Relaxed surfaces of FeMnF5 (Pmma)

Miller indices refer to the conventional cell with roughly a = 7.5 Å, b = 3.9 Å, c = 6.3 Å. A slab's termination, or an adsorbate's site, needn't be the most stable one. Unless it was free, the lattice is the bulk crystal's, which may come from another functional.

A (001) slab (40 F, 8 Fe and 8 Mn atoms), relaxed in r2SCAN+U:
56
Lattice="7.5115 0 0 0 7.7756 0 0 0 27.983" pbc="T T F"
F 5.634 1.944 6.975
F 5.634 5.832 6.975
Mn 5.634 0 7.596
Mn 5.634 3.888 7.596
F 4.17 0 8.931
F 7.098 0 8.931
F 4.17 3.888 8.931
F 7.098 3.888 8.931
F 1.878 0 10.353
F 1.878 3.888 10.353
Fe 0.018 0 10.809
Fe 3.738 0 10.809
F 3.777 1.944 10.777
F 7.491 1.944 10.777
Fe 0.018 3.888 10.809
Fe 3.738 3.888 10.809
F 3.777 5.832 10.777
F 7.491 5.832 10.777
F 5.634 0 11.343
F 5.634 3.888 11.343
F 0.348 0 12.693
F 3.408 0 12.693
F 0.348 3.888 12.693
F 3.408 3.888 12.693
F 5.634 1.944 13.533
F 5.634 5.832 13.533
Mn 5.634 0 13.777
Mn 5.634 3.888 13.777
Mn 1.878 0 14.206
Mn 1.878 3.888 14.206
F 1.878 1.944 14.45
F 1.878 5.832 14.45
F 4.104 0 15.29
F 7.163 0 15.29
F 4.104 3.888 15.29
F 7.163 3.888 15.29
F 1.878 0 16.639
F 1.878 3.888 16.639
Fe 3.774 0 17.174
Fe 7.493 0 17.174
F 0.021 1.944 17.206
F 3.735 1.944 17.206
Fe 3.774 3.888 17.174
Fe 7.493 3.888 17.174
F 0.021 5.832 17.206
F 3.735 5.832 17.206
F 5.634 0 17.63
F 5.634 3.888 17.63
F 0.414 0 19.052
F 3.342 0 19.052
F 0.414 3.888 19.052
F 3.342 3.888 19.052
Mn 1.878 0 20.387
Mn 1.878 3.888 20.387
F 1.878 1.944 21.008
F 1.878 5.832 21.008

A (001) slab (40 F, 8 Fe and 8 Mn atoms), relaxed in r2SCAN+U:
56
Lattice="7.5115 0 0 0 7.7756 0 0 0 26.6066" pbc="T T F"
F 1.878 1.944 6.897
F 1.878 5.832 6.897
Mn 1.878 0 7.434
Mn 1.878 3.888 7.434
F 3.824 0 8.201
F 7.443 0 8.201
F 3.824 3.888 8.201
F 7.443 3.888 8.201
F 1.878 0 9.736
F 1.878 3.888 9.736
Fe 3.788 0 10.103
Fe 7.479 0 10.103
F 3.787 1.944 10.094
F 7.481 1.944 10.094
Fe 3.788 3.888 10.103
Fe 7.479 3.888 10.103
F 3.787 5.832 10.094
F 7.481 5.832 10.094
F 5.634 0 10.624
F 5.634 3.888 10.624
F 0.328 0 11.994
F 3.428 0 11.994
F 0.328 3.888 11.994
F 3.428 3.888 11.994
F 5.634 1.944 12.83
F 5.634 5.832 12.83
Mn 5.634 0 13.138
Mn 5.634 3.888 13.138
Mn 1.878 0 13.469
Mn 1.878 3.888 13.469
F 1.878 1.944 13.777
F 1.878 5.832 13.777
F 4.083 0 14.613
F 7.184 0 14.613
F 4.083 3.888 14.613
F 7.184 3.888 14.613
F 1.878 0 15.982
F 1.878 3.888 15.982
Fe 0.032 0 16.503
Fe 3.723 0 16.503
F 0.031 1.944 16.512
F 3.725 1.944 16.512
Fe 0.032 3.888 16.503
Fe 3.723 3.888 16.503
F 0.031 5.832 16.512
F 3.725 5.832 16.512
F 5.634 0 16.87
F 5.634 3.888 16.87
F 0.068 0 18.406
F 3.688 0 18.406
F 0.068 3.888 18.406
F 3.688 3.888 18.406
Mn 5.634 0 19.173
Mn 5.634 3.888 19.173
F 5.634 1.944 19.71
F 5.634 5.832 19.71

A (101) slab (60 F, 12 Fe and 12 Mn atoms), relaxed in r2SCAN+U:
84
Lattice="7.7756 0 0 0 9.85 0 0 0 28.8573" pbc="T T F"
F 5.781 0.34 6.365
F 5.78 3.251 7.81
F 1.896 2.976 7.968
Fe 5.784 9.701 8.059
F 4.429 8.265 8.175
F 7.125 8.267 8.194
Mn 7.709 3.237 8.349
Mn 3.855 3.236 8.351
F 0.026 5.332 8.515
F 3.762 5.33 8.517
F 7.164 0.974 8.843
F 4.411 0.972 8.853
F 1.894 7.165 9.288
Fe 7.712 6.95 9.491
Fe 3.855 6.95 9.49
F 5.782 6.681 9.782
F 3.844 3.092 10.406
F 7.72 3.091 10.405
F 3.831 8.403 10.796
F 7.737 8.399 10.802
F 1.896 0.942 10.885
Mn 3.84 0.695 10.997
Mn 7.728 0.69 11.007
F 0.145 5.887 11.193
F 3.644 5.89 11.192
F 5.783 0.691 11.287
F 5.782 4.233 11.925
Fe 3.835 4.146 12.027
Fe 7.73 4.143 12.027
F 1.895 3.983 12.085
F 3.963 2.346 12.822
F 7.604 2.343 12.823
F 1.896 7.309 12.934
F 5.783 7.293 12.853
Mn 3.839 7.479 13.004
Mn 7.728 7.475 13.005
F 0.051 9.635 13.201
F 3.74 9.637 13.197
F 3.844 5.048 13.694
F 7.722 5.045 13.695
Fe 3.84 1.26 14.427
Fe 7.728 1.26 14.431
F 1.896 1.422 14.375
F 5.784 1.098 14.484
F 3.834 7.325 15.163
F 7.733 7.321 15.164
F 3.939 2.735 15.657
F 7.629 2.733 15.661
Mn 3.84 4.895 15.853
Mn 7.727 4.892 15.854
F 5.784 5.061 15.923
F 0.076 0.174 16.036
F 3.717 0.176 16.035
F 1.896 5.076 16.006
Fe 3.844 8.226 16.832
Fe 7.724 8.224 16.832
F 5.784 8.387 16.773
F 1.896 8.137 16.934
F 1.897 1.828 17.571
F 4.035 6.483 17.666
F 7.533 6.48 17.667
Mn 3.841 1.83 17.851
Mn 7.729 1.825 17.861
F 5.785 1.578 17.973
F 3.851 3.971 18.057
F 7.72 3.967 18.062
F 3.835 9.279 18.453
F 7.733 9.278 18.453
F 1.896 5.689 19.077
Fe 3.827 5.42 19.367
Fe 7.745 5.42 19.369
F 5.784 5.205 19.571
F 0.526 1.548 20.006
F 3.279 1.546 20.015
F 3.916 7.038 20.343
F 7.652 7.04 20.341
Mn 3.823 9.133 20.509
Mn 7.745 9.134 20.508
F 0.544 4.104 20.683
F 3.24 4.103 20.665
Fe 1.899 2.669 20.799
F 5.786 9.394 20.89
F 1.895 9.119 21.048
F 1.896 2.18 22.493

A (201) slab (80 F, 16 Fe and 16 Mn atoms), relaxed in r2SCAN+U:
112
Lattice="7.7756 0 0 0 14.7927 0 0 0 26.6585" pbc="T T F"
F 0 12.465 7.252
F 3.888 12.465 7.252
F 0 9.314 7.419
F 3.888 9.314 7.419
F 0 1.711 7.821
F 3.888 1.711 7.821
F 1.944 3.51 8.167
F 5.832 3.51 8.167
F 1.944 14.424 8.25
F 5.832 14.424 8.25
F 0 5.333 8.269
F 3.888 5.333 8.269
Fe 0 3.468 8.38
Fe 3.888 3.468 8.38
Fe 0 10.964 8.367
Fe 3.888 10.964 8.367
Mn 0 14.292 8.375
Mn 3.888 14.292 8.375
F 1.944 10.912 8.495
F 5.832 10.912 8.495
Mn 0 7.56 8.617
Mn 3.888 7.56 8.617
F 1.944 7.405 8.708
F 5.832 7.405 8.708
F 0 12.332 9.807
F 3.888 12.332 9.807
F 0 9.542 9.908
F 3.888 9.542 9.908
F 0 3.244 10.284
F 3.888 3.244 10.284
F 0 0.241 10.405
F 3.888 0.241 10.405
F 0 7.186 11.018
F 3.888 7.186 11.018
F 1.944 5.018 11.435
F 5.832 5.018 11.435
Fe 0 1.693 11.596
Fe 3.888 1.693 11.596
F 1.944 1.783 11.553
F 5.832 1.783 11.553
Mn 0 5.185 11.727
Mn 3.888 5.185 11.727
Fe 0 9.007 11.737
Fe 3.888 9.006 11.737
F 1.944 8.954 11.779
F 5.832 8.954 11.779
Mn 0 12.865 11.832
Mn 3.888 12.865 11.832
F 1.944 13.201 11.974
F 5.832 13.201 11.974
F 0 10.795 12.448
F 3.888 10.795 12.448
F 0 3.174 12.867
F 3.888 3.174 12.867
F 0 0.409 13.039
F 3.888 0.409 13.039
F 0 8.43 13.62
F 3.888 8.43 13.62
F 0 5.666 13.792
F 3.888 5.666 13.792
F 0 12.837 14.21
F 3.888 12.837 14.21
F 1.944 10.431 14.684
F 5.832 10.431 14.684
Mn 0 10.768 14.826
Mn 3.888 10.768 14.826
Mn 0 3.655 14.931
Mn 3.888 3.655 14.931
Fe 0 14.626 14.921
Fe 3.888 14.626 14.921
F 1.944 14.678 14.88
F 5.832 14.678 14.88
Fe 0 7.147 15.063
F 1.944 7.056 15.106
Fe 3.888 7.147 15.063
F 5.832 7.056 15.106
F 1.944 3.822 15.224
F 5.832 3.822 15.224
F 0 1.654 15.64
F 3.888 1.654 15.64
F 0 8.598 16.254
F 3.888 8.598 16.254
F 0 5.595 16.375
F 3.888 5.595 16.375
F 0 14.09 16.751
F 3.888 14.09 16.751
F 0 11.3 16.852
F 3.888 11.3 16.852
Mn 0 1.279 18.042
Mn 3.888 1.279 18.042
F 1.944 1.434 17.951
F 5.832 1.434 17.951
F 1.944 12.721 18.163
F 5.832 12.721 18.163
Fe 0 5.371 18.279
Fe 3.888 5.371 18.279
Mn 0 9.34 18.284
Mn 3.888 9.34 18.284
Fe 0 12.669 18.291
Fe 3.888 12.669 18.291
F 0 3.507 18.389
F 3.888 3.507 18.389
F 1.944 9.208 18.409
F 5.832 9.208 18.409
F 1.944 5.329 18.492
F 5.832 5.329 18.492
F 0 7.128 18.838
F 3.888 7.128 18.838
F 0 14.318 19.239
F 3.888 14.318 19.239
F 0 11.167 19.407
F 3.888 11.167 19.407

A (100) slab (40 F, 8 Fe and 8 Mn atoms), relaxed in r2SCAN+U with the first 20 atoms held:
56
Lattice="6.3719 0 0 0 7.7756 0 0 0 27.7978" pbc="T T F"
F 1.878 0 12.401
F 1.878 3.888 12.401
Fe 0 0 12.774
F 0 1.944 12.774
Fe 0 3.888 12.774
F 0 5.832 12.774
F 4.494 0 13.146
F 4.494 3.888 13.146
F 0.555 0 14.651
Mn 2.977 0 14.651
F 2.706 1.944 14.651
F 0.555 3.888 14.651
Mn 2.977 3.888 14.651
F 2.706 5.832 14.651
F 4.494 0 16.157
F 4.494 3.888 16.157
Fe 0 0 16.529
F 0 1.944 16.529
Fe 0 3.888 16.529
F 0 5.832 16.529
F 2.968 1.944 6.963
F 2.968 5.832 6.963
F 0.669 0 7.214
F 0.669 3.888 7.214
Mn 2.756 0 7.442
Mn 2.756 3.888 7.442
F 4.456 0 8.656
F 4.456 3.888 8.656
Fe 6.344 0 8.962
F 6.368 1.944 9.049
Fe 6.344 3.888 8.962
F 6.368 5.832 9.049
F 1.882 0 9.468
F 1.882 3.888 9.468
F 5.818 0 10.897
F 3.672 1.944 10.888
F 5.818 3.888 10.897
F 3.672 5.832 10.888
Mn 3.441 0 10.971
Mn 3.441 3.888 10.971
F 1.85 0 16.997
F 1.85 3.888 16.997
F 5.779 0 18.417
F 5.779 3.888 18.417
F 3.568 1.944 18.484
F 3.568 5.832 18.484
Mn 3.254 0 18.631
Mn 3.254 3.888 18.631
F 1.655 0 20.012
F 1.655 3.888 20.012
Fe 6.198 0 20.27
Fe 6.198 3.888 20.27
F 4.391 0 20.571
F 4.391 3.888 20.571
F 6.291 1.944 20.681
F 6.291 5.832 20.681
